Relaxed point defects in RbScTe2 (R-3m)

Each is one defect in a periodic cell, named by the atoms that it adds and removes. Nearby atoms may have rearranged, and its site needn't be the most stable one. Unless it was free, the lattice is the bulk crystal's, which may come from another functional.

One Te vacancy (Rb12Sc12Te23, charge +2), relaxed in r2SCAN+rVV10:
47
Lattice="-8.6037 2.4837 -8.3871 -2.1509 -8.6929 -8.3871 -10.7547 1.2418 8.3871" pbc="T T T"
Rb -10.756 -6.205 -16.752
Te -12.83 -5.006 -14.049
Sc -10.741 -3.423 -12.746
Te -6.502 -6.239 -10.959
Te -12.846 -2.498 -10.975
Te -8.653 -2.51 -10.967
Rb -8.586 -4.958 -8.359
Rb -4.316 -5.006 -8.369
Rb -17.233 -4.936 -8.387
Rb -12.936 -4.941 -8.374
Rb -10.713 -1.188 -8.357
Rb -6.495 -1.228 -8.368
Te -13.04 -0.075 -5.882
Te -8.594 -7.459 -5.81
Te -15.079 -3.735 -5.79
Te -10.76 -3.705 -5.809
Te -6.431 -3.71 -5.784
Te -19.424 -3.761 -5.692
Te -8.606 0.092 -5.662
Sc -11.037 1.085 -4.355
Sc -6.186 1.106 -4.358
Sc -15.006 -6.205 -4.174
Sc -10.739 -6.195 -4.214
Sc -6.458 -6.198 -4.195
Sc -17.217 -2.495 -4.17
Sc -12.948 -2.527 -4.176
Sc -8.599 -2.488 -4.199
Sc -15.118 1.234 -4.176
Sc -4.294 -2.478 -4.147
Te -12.898 -4.967 -2.575
Te -8.606 -4.963 -2.603
Te -15.087 -1.255 -2.57
Te -10.741 -1.208 -2.603
Te -6.437 -1.183 -2.587
Te -2.129 -1.228 -2.581
Te -17.208 2.497 -2.577
Te -12.874 2.484 -2.599
Rb -6.505 -3.756 -0.061
Rb -12.872 0.024 -0.101
Rb -10.745 -3.762 0.002
Rb -8.595 -0.037 0.016
Rb -4.239 0.013 0.031
Te -12.9 -2.35 2.503
Te -14.939 1.186 2.504
Te -8.627 -2.504 2.601
Te -10.742 1.253 2.572
Sc -10.727 -1.197 4.212

One Sc vacancy (Rb12Sc11Te24, charge -3), relaxed in r2SCAN+rVV10:
47
Lattice="-8.6037 2.4837 -8.3871 -2.1509 -8.6929 -8.3871 -10.7547 1.2418 8.3871" pbc="T T T"
Sc -10.754 -3.728 -12.586
Te -10.758 -6.215 -10.958
Te -6.48 -6.206 -10.983
Te -12.872 -2.495 -10.972
Te -8.616 -2.515 -10.98
Rb -17.239 -4.963 -8.451
Rb -4.356 -4.96 -8.392
Rb -6.471 -1.298 -8.391
Rb -14.98 -1.2 -8.372
Rb -10.733 -1.19 -8.392
Rb -12.866 -4.98 -8.332
Rb -8.641 -4.99 -8.338
Te -8.526 -7.483 -5.83
Te -4.268 -7.464 -5.801
Te -19.35 -3.724 -5.824
Te -15.073 -3.728 -5.829
Te -6.453 -3.724 -5.793
Te -10.74 -3.646 -5.838
Te -12.897 0.004 -5.763
Te -8.59 0.022 -5.802
Sc -14.965 -6.211 -4.21
Sc -6.54 -6.22 -4.186
Sc -12.851 -2.569 -4.197
Sc -8.661 -2.563 -4.184
Sc -17.209 -2.487 -4.189
Sc -4.296 -2.49 -4.198
Sc -10.75 1.238 -4.203
Sc -6.451 1.238 -4.198
Sc -15.107 1.32 -4.199
Te -12.981 -4.943 -2.565
Te -15.059 -1.252 -2.632
Te -10.744 -1.224 -2.556
Te -6.442 -1.219 -2.593
Te -2.148 -1.25 -2.598
Te -17.221 2.397 -2.56
Te -12.887 2.478 -2.563
Te -8.506 -4.917 -2.539
Rb -12.868 -7.437 -0.055
Rb -10.76 -3.757 -0.06
Rb -12.98 -0.052 -0.024
Rb -4.238 -0.016 -0.001
Rb -8.598 0.025 0.058
Te -10.848 1.18 2.529
Te -12.912 -2.52 2.574
Te -8.613 -2.509 2.55
Te -15.091 1.24 2.577
Sc -10.699 -1.173 4.178

One interstitial Te atom (Rb12Sc12Te25, charge -2), loosely relaxed in r2SCAN+rVV10:
49
Lattice="-8.6037 2.4837 -8.3871 -2.1509 -8.6929 -8.3871 -10.7547 1.2418 8.3871" pbc="T T T"
Sc -10.786 -3.884 -12.341
Te -6.453 -6.229 -10.928
Te -8.62 -2.482 -10.922
Te -12.897 -2.428 -10.926
Te -10.926 -6.309 -10.744
Rb -21.485 -4.955 -8.356
Rb -8.633 -4.984 -8.364
Rb -4.337 -4.981 -8.41
Rb -17.226 -4.949 -8.355
Rb -6.488 -1.269 -8.412
Rb -13.009 -4.897 -8.33
Rb -14.987 -1.202 -8.291
Rb -10.749 -1.248 -8.349
Te -4.299 -7.52 -5.755
Te -8.511 -7.407 -5.75
Te -15.102 -3.756 -5.791
Te -10.671 -3.668 -5.752
Te -6.416 -3.699 -5.847
Te -12.929 -0.012 -5.752
Te -8.661 0.033 -5.76
Te -19.446 -3.776 -5.71
Sc -15.013 -6.352 -4.351
Sc -4.108 -2.372 -4.443
Sc -6.379 -6.124 -4.196
Sc -17.35 -2.564 -4.179
Sc -12.901 -2.546 -4.214
Sc -8.499 -2.458 -4.195
Sc -10.765 1.232 -4.181
Sc -15.109 1.277 -4.213
Sc -6.604 1.289 -3.954
Sc -10.545 -6.09 -3.928
Te -15.189 -1.321 -2.715
Te -12.94 2.6 -2.651
Te -10.677 -1.331 -2.641
Te -12.905 -4.95 -2.534
Te -8.42 -4.856 -2.455
Te -6.398 -1.264 -2.541
Te -2.128 -1.227 -2.471
Te -17.191 2.474 -2.533
Rb -13 -0.048 -0.742
Rb -10.75 -3.745 0.032
Rb -4.302 0.005 0.041
Rb -8.591 -0.131 0.056
Te -12.79 0.07 2.332
Te -8.651 -2.509 2.597
Te -12.962 -3.038 2.666
Te -15.572 1.466 2.66
Te -10.154 1.583 2.676
Sc -10.859 -1.132 4.031

One interstitial Rb atom (Rb13Sc12Te24, charge +1), relaxed in r2SCAN+rVV10:
49
Lattice="-8.6037 2.4837 -8.3871 -2.1509 -8.6929 -8.3871 -10.7547 1.2418 8.3871" pbc="T T T"
Sc -10.798 -3.739 -12.581
Te -10.83 -6.254 -11.03
Te -6.449 -6.279 -11.015
Te -8.658 -2.448 -11.012
Te -12.893 -2.486 -10.948
Rb -6.493 -3.755 -8.923
Rb -17.17 -4.905 -8.376
Rb -12.974 -4.949 -8.396
Rb -10.771 -1.224 -8.384
Rb -8.626 2.468 -8.384
Rb -9.144 -5.275 -8.297
Te -8.563 -7.489 -5.785
Te -4.343 -7.497 -5.764
Te -19.392 -3.743 -5.813
Te -15.05 -3.716 -5.783
Te -10.771 -3.668 -5.78
Te -12.929 -0.011 -5.804
Te -8.666 -0.009 -5.764
Te -6.441 -3.713 -5.659
Sc -17.226 -2.495 -4.274
Sc -14.996 -6.214 -4.197
Sc -10.706 -6.181 -4.235
Sc -12.898 -2.471 -4.185
Sc -15.045 1.247 -4.188
Sc -10.828 1.2 -4.173
Sc -6.487 1.212 -4.195
Sc -6.448 -6.221 -4.145
Sc -8.615 -2.466 -4.143
Sc -4.27 -2.465 -4.143
Te -12.826 -4.981 -2.636
Te -8.594 -4.959 -2.577
Te -10.782 -1.253 -2.553
Te -15.026 -1.222 -2.592
Te -6.448 -1.227 -2.562
Te -2.113 -1.22 -2.568
Te -12.929 2.47 -2.556
Te -17.182 2.561 -2.632
Rb -10.682 -3.721 0.012
Rb -6.441 -3.717 0.001
Rb -8.623 -0.067 -0.007
Rb -12.904 0.004 0.027
Rb -4.295 -0.021 0.004
Rb -14.556 -3.985 0.111
Rb -17.187 0.557 0.11
Te -8.595 -2.483 2.603
Te -12.87 -2.446 2.635
Te -15.01 1.255 2.634
Te -10.719 1.263 2.552
Sc -10.728 -1.187 4.192

One interstitial Sc atom (Rb12Sc13Te24, charge +3), relaxed in r2SCAN+rVV10:
49
Lattice="-8.6037 2.4837 -8.3871 -2.1509 -8.6929 -8.3871 -10.7547 1.2418 8.3871" pbc="T T T"
Sc -10.779 -3.877 -12.538
Te -12.902 -2.546 -10.951
Te -10.82 -6.247 -10.914
Te -6.528 -6.189 -10.938
Te -8.622 -2.56 -10.933
Rb -8.671 -5.008 -8.358
Rb -4.32 -4.97 -8.406
Rb -17.172 -4.904 -8.393
Rb -12.944 -4.945 -8.373
Rb -6.467 -1.258 -8.408
Rb -10.755 -1.245 -8.382
Te -6.501 -3.755 -5.854
Te -8.613 -7.461 -5.801
Te -4.295 -7.455 -5.819
Te -19.388 -3.745 -5.79
Te -15.055 -3.653 -5.815
Te -10.764 -3.729 -5.801
Te -12.896 0.006 -5.818
Te -8.605 0.007 -5.822
Sc -6.461 -6.247 -4.228
Sc -17.227 -2.494 -4.189
Sc -8.637 -2.473 -4.228
Sc -12.874 -2.429 -4.191
Sc -14.994 1.239 -4.189
Sc -10.776 1.231 -4.228
Sc -6.597 1.292 -4.152
Sc -10.602 -6.121 -4.126
Sc -4.634 -2.673 -4.067
Sc -15.047 -5.816 -4.033
Te -2.154 -1.242 -2.682
Te -8.531 -4.926 -2.572
Te -15.08 -1.258 -2.611
Te -10.718 -1.249 -2.61
Te -6.505 -1.208 -2.561
Te -12.895 2.518 -2.608
Te -12.831 -4.924 -2.541
Te -17.133 2.526 -2.541
Rb -12.906 -0.001 -0.301
Rb -10.681 -3.726 -0.005
Rb -6.399 -3.693 -0.012
Rb -8.606 -0.044 0.016
Rb -4.306 0 0.005
Rb -0.012 -0.007 -0.006
Te -12.905 -2.626 2.578
Te -8.542 -2.516 2.573
Te -15.178 1.313 2.577
Te -10.631 1.318 2.602
Sc -12.901 0.001 3.015
Sc -10.413 -1.432 4.356

One interstitial Sc atom (Rb12Sc13Te24, charge +2, atomic moments summing to 0.7 μB), loosely relaxed in r2SCAN+rVV10:
49
Lattice="-8.6037 2.4837 -8.3871 -2.1509 -8.6929 -8.3871 -10.7547 1.2418 8.3871" pbc="T T T"
Sc -10.762 -3.848 -12.537
Te -12.908 -2.543 -10.951
Te -10.82 -6.245 -10.923
Te -6.529 -6.188 -10.943
Te -8.621 -2.562 -10.939
Rb -8.672 -5.007 -8.365
Rb -4.344 -4.979 -8.425
Rb -17.17 -4.91 -8.382
Rb -12.942 -4.933 -8.369
Rb -6.486 -1.273 -8.425
Rb -15.012 -1.215 -8.383
Rb -10.747 -1.239 -8.388
Te -8.6 -7.453 -5.797
Te -4.291 -7.454 -5.812
Te -6.503 -3.755 -5.845
Te -19.386 -3.74 -5.795
Te -15.057 -3.668 -5.803
Te -10.755 -3.721 -5.797
Te -12.896 0.005 -5.815
Te -8.604 0.007 -5.813
Sc -6.46 -6.244 -4.223
Sc -17.219 -2.491 -4.182
Sc -8.636 -2.476 -4.223
Sc -12.881 -2.446 -4.193
Sc -15.013 1.243 -4.195
Sc -10.771 1.234 -4.229
Sc -6.565 1.296 -4.153
Sc -10.624 -6.134 -4.118
Sc -15.038 -5.917 -4.05
Sc -4.604 -2.658 -4.073
Te -8.533 -4.927 -2.568
Te -15.073 -1.251 -2.612
Te -2.173 -1.255 -2.631
Te -10.718 -1.245 -2.61
Te -6.506 -1.214 -2.564
Te -12.893 2.515 -2.609
Te -12.827 -4.916 -2.537
Te -17.123 2.526 -2.537
Rb -12.903 0.002 -0.287
Rb -10.688 -3.72 0.007
Rb -8.593 -0.046 0.018
Rb -4.295 0.004 0
Rb -0.01 -0.006 -0.016
Te -12.947 -2.63 2.564
Te -8.553 -2.513 2.581
Te -15.203 1.279 2.561
Te -10.57 1.347 2.57
Sc -12.859 0.026 3.018
Sc -10.491 -1.376 4.336

Te in place of one Rb atom (Rb11Sc12Te25, charge +1), loosely relaxed in r2SCAN+rVV10:
48
Lattice="-8.6037 2.4837 -8.3871 -2.1509 -8.6929 -8.3871 -10.7547 1.2418 8.3871" pbc="T T T"
Sc -10.729 -3.723 -12.516
Te -6.39 -6.242 -10.964
Te -8.537 -2.493 -10.95
Te -10.743 -6.208 -10.901
Te -12.887 -2.442 -10.937
Rb -12.914 -4.957 -8.365
Rb -8.63 -4.965 -8.377
Rb -15.018 -1.289 -8.405
Rb -6.533 -1.087 -8.351
Rb -17.337 -4.968 -8.34
Rb -4.257 -4.959 -8.327
Rb -10.669 -1.249 -8.329
Te -8.48 -7.513 -5.871
Te -19.423 -3.75 -5.771
Te -15.045 -3.733 -5.783
Te -6.545 -3.736 -5.828
Te -12.866 0.034 -5.83
Te -4.25 -7.453 -5.715
Te -10.848 -3.747 -5.688
Te -8.629 0.033 -5.738
Sc -10.566 -6.348 -4.3
Sc -15.069 -6.21 -4.273
Sc -4.534 -2.555 -4.257
Sc -17.236 -2.545 -4.187
Sc -12.975 -2.285 -4.224
Sc -14.997 1.218 -4.192
Sc -6.477 1.254 -4.163
Sc -6.416 -6.235 -4.15
Sc -8.668 -2.462 -4.137
Sc -10.731 1.272 -4.124
Te -12.738 -5.124 -2.654
Te -17.116 2.452 -2.658
Te -8.587 -4.99 -2.576
Te -1.915 -1.296 -2.626
Te -10.814 -1.266 -2.519
Te -6.458 -1.252 -2.547
Te -15.078 -1.245 -2.548
Te -12.913 2.491 -2.535
Te -13.635 -6.994 -0.746
Rb -12.94 0.008 0.045
Rb -8.591 -0.037 0.009
Rb -4.202 -0.026 -0.037
Rb -10.829 -3.783 0.068
Te -8.513 -2.57 2.53
Te -15.074 1.212 2.634
Te -10.702 1.213 2.558
Te -12.927 -2.39 2.731
Sc -10.527 -1.314 4.107

Te in place of one Rb atom (Rb11Sc12Te25, charge +3), relaxed in r2SCAN+rVV10:
48
Lattice="-8.6037 2.4837 -8.3871 -2.1509 -8.6929 -8.3871 -10.7547 1.2418 8.3871" pbc="T T T"
Te -10.779 -6.196 -16.733
Sc -10.731 -3.727 -12.618
Te -12.938 -2.546 -11.062
Te -10.758 -6.211 -11.017
Te -6.489 -6.152 -11.04
Te -8.57 -2.539 -11.033
Rb -12.904 -4.978 -8.387
Rb -8.671 -4.997 -8.394
Rb -15.049 -1.251 -8.391
Rb -10.765 -1.323 -8.43
Rb -17.14 -5.013 -8.349
Te -4.102 -7.569 -6.041
Te -19.479 -3.812 -5.971
Te -8.612 0.161 -5.989
Te -8.636 -7.483 -5.757
Te -6.526 -3.761 -5.842
Te -12.891 0.028 -5.839
Te -14.998 -3.729 -5.729
Te -10.817 -3.748 -5.736
Sc -10.796 -6.252 -4.164
Sc -15.055 -6.219 -4.154
Sc -6.61 -6.151 -4.153
Sc -8.64 -2.598 -4.172
Sc -4.437 -2.565 -4.246
Sc -12.887 -2.353 -4.224
Sc -14.969 1.22 -4.208
Sc -6.455 1.237 -4.222
Sc -10.713 1.254 -4.229
Sc -17.069 -2.402 -4.146
Te -6.512 -1.254 -2.654
Te -12.86 2.532 -2.664
Te -10.709 -1.23 -2.643
Te -8.649 -4.977 -2.538
Te -14.991 -1.201 -2.546
Te -12.897 -5.165 -2.38
Te -2.003 -1.165 -2.407
Te -17.324 2.561 -2.419
Rb -15.072 -3.693 -0.006
Rb -17.199 -0.006 -0.002
Rb -12.848 0.04 -0.002
Rb -8.609 0.002 -0.004
Rb -4.372 0.037 -0.049
Rb -10.765 -3.651 0.05
Te -8.572 -2.444 2.635
Te -10.754 1.242 2.624
Te -12.932 -2.422 2.65
Te -15.021 1.182 2.652
Sc -10.739 -1.238 4.224

Te in place of one Rb atom (Rb11Sc12Te25, charge -1), relaxed in r2SCAN+rVV10:
48
Lattice="-8.6037 2.4837 -8.3871 -2.1509 -8.6929 -8.3871 -10.7547 1.2418 8.3871" pbc="T T T"
Sc -10.887 -3.723 -12.457
Te -6.468 -6.21 -11.016
Te -8.598 -2.504 -11.009
Te -10.797 -6.238 -10.858
Te -12.946 -2.44 -10.894
Rb -17.313 -4.965 -8.405
Rb -12.961 -4.954 -8.388
Rb -8.546 -4.948 -8.406
Rb -15.09 -1.276 -8.366
Rb -10.654 -1.084 -8.402
Te -20.712 -4.304 -8.123
Te -8.556 -7.477 -5.88
Te -15.115 -3.74 -5.851
Te -10.75 -3.694 -5.882
Te -6.425 -3.712 -5.842
Te -12.91 -0.009 -5.821
Te -4.347 -7.482 -5.654
Te -8.652 0.002 -5.686
Te -19.55 -3.841 -5.632
Sc -15.077 -6.24 -4.269
Sc -10.747 -6.227 -4.317
Sc -6.483 -6.202 -4.183
Sc -17.147 -2.457 -4.186
Sc -12.917 -2.51 -4.235
Sc -8.612 -2.506 -4.207
Sc -4.282 -2.485 -4.201
Sc -15.069 1.228 -4.225
Sc -6.52 1.111 -4.078
Sc -10.803 1.231 -4.119
Te -12.903 -5.024 -2.772
Te -17.225 2.48 -2.765
Te -8.643 -4.982 -2.62
Te -15.083 -1.279 -2.566
Te -10.806 -1.278 -2.577
Te -2.106 -1.224 -2.65
Te -6.436 -1.314 -2.519
Te -12.984 2.467 -2.546
Rb -14.89 -4.011 -0.024
Rb -10.75 -3.684 -0.034
Rb -12.999 -0.059 0.01
Rb -8.604 -0.059 -0.006
Rb -4.085 0.003 -0.013
Rb -17.364 0.248 -0.024
Te -10.786 1.206 2.476
Te -12.943 -2.55 2.591
Te -8.619 -2.537 2.55
Te -15.135 1.222 2.582
Sc -10.772 -1.253 4.131

Te in place of one Rb atom (Rb11Sc12Te25, charge -3), loosely relaxed in r2SCAN+rVV10:
48
Lattice="-8.6037 2.4837 -8.3871 -2.1509 -8.6929 -8.3871 -10.7547 1.2418 8.3871" pbc="T T T"
Te -12.88 -5.005 -13.903
Sc -10.752 -3.727 -12.418
Te -6.367 -6.241 -10.941
Te -12.859 -2.383 -10.884
Te -8.586 -2.394 -10.939
Te -10.761 -6.214 -10.76
Rb -4.087 -5.344 -8.388
Rb -17.697 -4.949 -8.396
Rb -12.971 -4.859 -8.388
Rb -8.492 -4.904 -8.398
Rb -10.525 -0.813 -8.381
Te -8.473 -7.464 -5.91
Te -15.174 -3.711 -5.892
Te -10.7 -3.611 -5.912
Te -6.404 -3.693 -5.836
Te -12.884 0.014 -5.787
Te -19.433 -3.77 -5.554
Te -8.624 0.044 -5.519
Sc -15.058 -6.213 -4.358
Sc -10.709 -6.186 -4.403
Sc -6.423 -6.182 -4.151
Sc -17.264 -2.517 -4.159
Sc -12.943 -2.5 -4.242
Sc -8.568 -2.468 -4.152
Sc -4.249 -2.453 -4.229
Sc -15.09 1.213 -4.24
Sc -10.801 1.215 -3.986
Sc -6.453 1.244 -4.032
Te -12.885 -5.011 -2.873
Te -2.076 -1.201 -2.836
Te -8.629 -4.981 -2.603
Te -15.105 -1.276 -2.558
Te -10.811 -1.361 -2.479
Te -6.341 -1.256 -2.499
Te -13.038 2.494 -2.482
Rb -10.981 -4.156 -0.009
Rb -6.453 -3.727 -0.001
Rb -13.02 -0.068 0.008
Rb -8.539 -0.111 -0.002
Rb -3.814 -0.023 0.01
Rb -17.423 0.374 -0.002
Te -10.75 1.244 2.37
Te -8.65 -2.591 2.492
Te -12.926 -2.575 2.552
Te -15.146 1.269 2.551
Sc -10.756 -1.244 4.028
Te -8.63 0.036 5.515
Te -10.755 1.242 8.383

Te in place of one Rb atom (Rb11Sc12Te25, charge -2, atomic moments summing to 0.6 μB), loosely relaxed in r2SCAN+rVV10:
48
Lattice="-8.6037 2.4837 -8.3871 -2.1509 -8.6929 -8.3871 -10.7547 1.2418 8.3871" pbc="T T T"
Te -12.893 -5 -13.925
Sc -10.758 -3.72 -12.434
Te -6.377 -6.235 -10.947
Te -12.872 -2.389 -10.899
Te -8.585 -2.41 -10.947
Te -10.761 -6.212 -10.792
Rb -4.109 -5.304 -8.39
Rb -17.637 -4.952 -8.396
Rb -12.962 -4.874 -8.388
Rb -8.505 -4.912 -8.398
Rb -10.554 -0.864 -8.382
Rb -6.646 -0.908 -8.388
Te -8.484 -7.47 -5.897
Te -15.155 -3.71 -5.875
Te -10.71 -3.616 -5.898
Te -6.415 -3.701 -5.839
Te -12.88 0.014 -5.796
Te -19.409 -3.752 -5.571
Te -8.627 0.029 -5.538
Sc -10.707 -6.185 -4.391
Sc -15.059 -6.211 -4.343
Sc -6.436 -6.179 -4.151
Sc -12.939 -2.486 -4.241
Sc -8.572 -2.485 -4.151
Sc -4.275 -2.466 -4.242
Sc -15.075 1.208 -4.24
Sc -17.236 -2.504 -4.148
Sc -10.805 1.215 -4
Sc -6.452 1.241 -4.047
Te -12.883 -4.998 -2.852
Te -2.101 -1.218 -2.817
Te -8.63 -4.985 -2.598
Te -15.095 -1.269 -2.552
Te -10.802 -1.354 -2.493
Te -6.357 -1.261 -2.516
Te -13.029 2.501 -2.493
Te -12.904 -7.45 -0.001
Rb -10.956 -4.104 -0.008
Rb -6.453 -3.727 -0.001
Rb -13.006 -0.058 0.008
Rb -8.549 -0.097 -0.002
Rb -3.872 -0.019 0.007
Te -10.75 1.24 2.401
Te -8.639 -2.582 2.509
Te -12.927 -2.562 2.557
Te -15.134 1.265 2.558
Sc -10.754 -1.251 4.044
Te -8.618 0.03 5.535

Te in place of one Sc atom (Rb12Sc11Te25, charge -1), relaxed in r2SCAN+rVV10:
48
Lattice="-8.6037 2.4837 -8.3871 -2.1509 -8.6929 -8.3871 -10.7547 1.2418 8.3871" pbc="T T T"
Sc -10.735 -3.738 -12.586
Te -10.757 -6.205 -10.958
Te -12.896 -2.496 -10.991
Te -8.601 -2.487 -10.967
Te -6.584 -6.169 -10.937
Rb -17.189 -4.997 -8.428
Rb -12.92 -4.937 -8.358
Rb -10.714 -1.27 -8.421
Rb -6.486 -1.217 -8.36
Rb -8.685 -5.002 -8.271
Rb -4.526 -4.875 -8.261
Te -8.162 -7.692 -6.02
Te -4.169 -7.493 -5.841
Te -19.351 -3.732 -5.824
Te -15.105 -3.694 -5.806
Te -6.486 -3.697 -5.763
Te -12.815 -0.105 -5.82
Te -8.603 -0.003 -5.809
Te -10.817 -3.661 -5.725
Sc -6.365 -6.315 -4.301
Sc -14.932 1.222 -4.328
Te -10.75 -6.211 -4.2
Sc -17.234 -2.461 -4.207
Sc -8.616 -2.475 -4.162
Sc -4.3 -2.486 -4.196
Sc -10.724 1.217 -4.186
Sc -6.467 1.253 -4.195
Sc -15.144 -6.105 -4.091
Sc -13.03 -2.466 -4.066
Te -17.141 2.419 -2.665
Te -8.514 -5.018 -2.634
Te -2.112 -1.273 -2.632
Te -6.448 -1.232 -2.573
Te -15.144 -1.138 -2.571
Te -12.853 2.447 -2.59
Te -10.737 -1.226 -2.539
Te -13.341 -4.73 -2.375
Rb -12.817 -7.419 -0.125
Rb -10.786 -3.792 -0.083
Rb -4.074 -0.094 -0.131
Rb -6.439 -3.707 -0.004
Rb -12.919 -0.022 -0.002
Rb -8.567 0.064 0.08
Te -8.618 -2.504 2.529
Te -12.906 -2.495 2.565
Te -15.062 1.25 2.597
Te -10.843 1.289 2.634
Sc -10.735 -1.256 4.157

Te in place of one Sc atom (Rb12Sc11Te25, charge -3), loosely relaxed in r2SCAN+rVV10:
48
Lattice="-8.6037 2.4837 -8.3871 -2.1509 -8.6929 -8.3871 -10.7547 1.2418 8.3871" pbc="T T T"
Sc -10.705 -3.741 -12.533
Te -10.781 -6.226 -10.93
Te -6.533 -6.181 -10.926
Te -8.601 -2.541 -10.924
Te -12.732 -2.416 -10.825
Rb -17.275 -4.954 -8.445
Rb -4.418 -4.923 -8.39
Rb -8.738 -4.971 -8.274
Rb -6.491 -1.359 -8.296
Rb -14.992 -1.221 -8.334
Rb -10.678 -1.072 -8.32
Rb -12.818 -5.067 -8.23
Te -7.653 -7.348 -5.999
Te -19.34 -3.714 -5.796
Te -15.103 -3.734 -5.83
Te -10.773 -3.454 -5.824
Te -8.606 0.073 -5.752
Te -4.187 -7.416 -5.742
Te -6.416 -3.672 -5.709
Te -13 0.077 -5.74
Te -10.399 -7.131 -5.614
Sc -15.333 1.666 -4.379
Sc -17.197 -2.469 -4.173
Sc -12.947 -2.499 -4.192
Sc -8.666 -2.504 -4.167
Sc -4.27 -2.46 -4.182
Sc -10.814 1.276 -4.173
Sc -6.466 1.26 -4.172
Sc -15.071 -6.144 -4.118
Sc -6.307 -6.052 -3.913
Te -15.13 -1.147 -2.676
Te -13.021 -4.915 -2.569
Te -2.116 -1.254 -2.602
Te -10.824 -1.213 -2.57
Te -6.427 -1.219 -2.587
Te -8.513 -4.886 -2.526
Te -12.922 2.539 -2.515
Te -17.35 2.294 -2.387
Rb -4.108 -0.157 -0.18
Rb -10.81 -3.762 -0.076
Rb -13.103 -0.085 -0.1
Rb -8.651 -0.145 -0.121
Rb -12.892 -7.369 -0.007
Te -8.682 -2.521 2.537
Te -11.182 1.035 2.526
Te -12.939 -2.55 2.591
Te -15.11 1.274 2.607
Sc -10.748 -1.277 4.234

Te in place of one Sc atom (Rb12Sc11Te25, charge -2, atomic moments summing to 0.6 μB), loosely relaxed in r2SCAN+rVV10:
48
Lattice="-8.6037 2.4837 -8.3871 -2.1509 -8.6929 -8.3871 -10.7547 1.2418 8.3871" pbc="T T T"
Sc -10.723 -3.74 -12.561
Te -8.611 -2.512 -10.956
Te -10.783 -6.209 -10.934
Te -6.524 -6.177 -10.939
Te -12.761 -2.409 -10.878
Rb -17.279 -4.944 -8.446
Rb -4.401 -4.926 -8.409
Rb -14.993 -1.203 -8.354
Rb -12.895 -4.979 -8.312
Rb -8.689 -4.901 -8.329
Rb -6.479 -1.369 -8.28
Rb -10.681 -1.1 -8.342
Te -7.823 -7.385 -6.033
Te -4.244 -7.421 -5.762
Te -19.36 -3.715 -5.807
Te -15.097 -3.715 -5.82
Te -10.761 -3.539 -5.846
Te -8.611 0.064 -5.758
Te -6.418 -3.683 -5.725
Te -12.962 0.044 -5.746
Te -10.414 -7.202 -5.064
Sc -15.262 1.487 -4.316
Sc -17.212 -2.475 -4.194
Sc -12.897 -2.514 -4.193
Sc -8.66 -2.512 -4.175
Sc -4.288 -2.433 -4.183
Sc -10.806 1.27 -4.17
Sc -6.473 1.258 -4.178
Sc -15.073 -6.119 -4.125
Sc -6.329 -6.059 -3.975
Te -15.116 -1.164 -2.685
Te -13.005 -4.92 -2.583
Te -10.768 -1.201 -2.553
Te -6.45 -1.201 -2.572
Te -2.104 -1.243 -2.631
Te -12.948 2.535 -2.552
Te -8.498 -4.887 -2.541
Te -17.368 2.224 -2.387
Rb -4.094 -0.148 -0.174
Rb -10.797 -3.754 -0.085
Rb -13.072 -0.07 -0.117
Rb -12.911 -7.366 -0.007
Rb -8.575 0.021 0.036
Te -8.67 -2.519 2.517
Te -11.126 1.09 2.49
Te -12.959 -2.534 2.572
Te -15.089 1.282 2.594
Sc -10.782 -1.3 4.169

Rb in place of one Te atom (Rb13Sc12Te23, charge +3), relaxed in r2SCAN+rVV10:
48
Lattice="-8.6037 2.4837 -8.3871 -2.1509 -8.6929 -8.3871 -10.7547 1.2418 8.3871" pbc="T T T"
Te -12.799 -5.007 -14.034
Sc -10.738 -3.267 -12.874
Te -6.568 -6.256 -10.953
Te -12.81 -2.517 -10.985
Te -8.713 -2.543 -10.953
Rb -10.757 -6.178 -10.919
Rb -4.319 -5.004 -8.374
Rb -17.227 -4.928 -8.396
Rb -6.508 -1.221 -8.375
Rb -10.719 -1.173 -8.341
Rb -8.448 -4.869 -8.185
Rb -13.077 -4.837 -8.208
Te -13.153 -0.132 -5.922
Te -8.589 -7.46 -5.787
Te -10.766 -3.69 -5.788
Te -19.448 -3.764 -5.652
Te -15.136 -3.711 -5.725
Te -6.377 -3.667 -5.735
Te -8.599 0.132 -5.646
Sc -11.155 1.023 -4.485
Sc -6.065 1.046 -4.479
Sc -10.738 -6.186 -4.205
Sc -6.45 -6.183 -4.196
Sc -12.968 -2.535 -4.151
Sc -8.591 -2.477 -4.196
Sc -15.143 1.231 -4.153
Sc -14.987 -6.189 -4.146
Sc -17.242 -2.49 -4.108
Sc -4.268 -2.449 -4.121
Te -12.892 -4.954 -2.554
Te -8.604 -4.956 -2.61
Te -2.121 -1.214 -2.567
Te -10.718 -1.149 -2.626
Te -6.448 -1.126 -2.595
Te -17.199 2.509 -2.556
Te -12.815 2.489 -2.627
Te -15.086 -1.247 -2.54
Rb -12.833 0.06 -0.159
Rb -6.538 -3.766 -0.093
Rb -12.888 -7.43 0.008
Rb -10.739 -3.744 -0.01
Rb -4.236 0.012 0.046
Rb -8.59 -0.191 0.176
Te -12.882 -2.215 2.451
Te -14.828 1.15 2.457
Te -10.734 1.267 2.592
Te -8.639 -2.542 2.659
Sc -10.712 -1.175 4.238
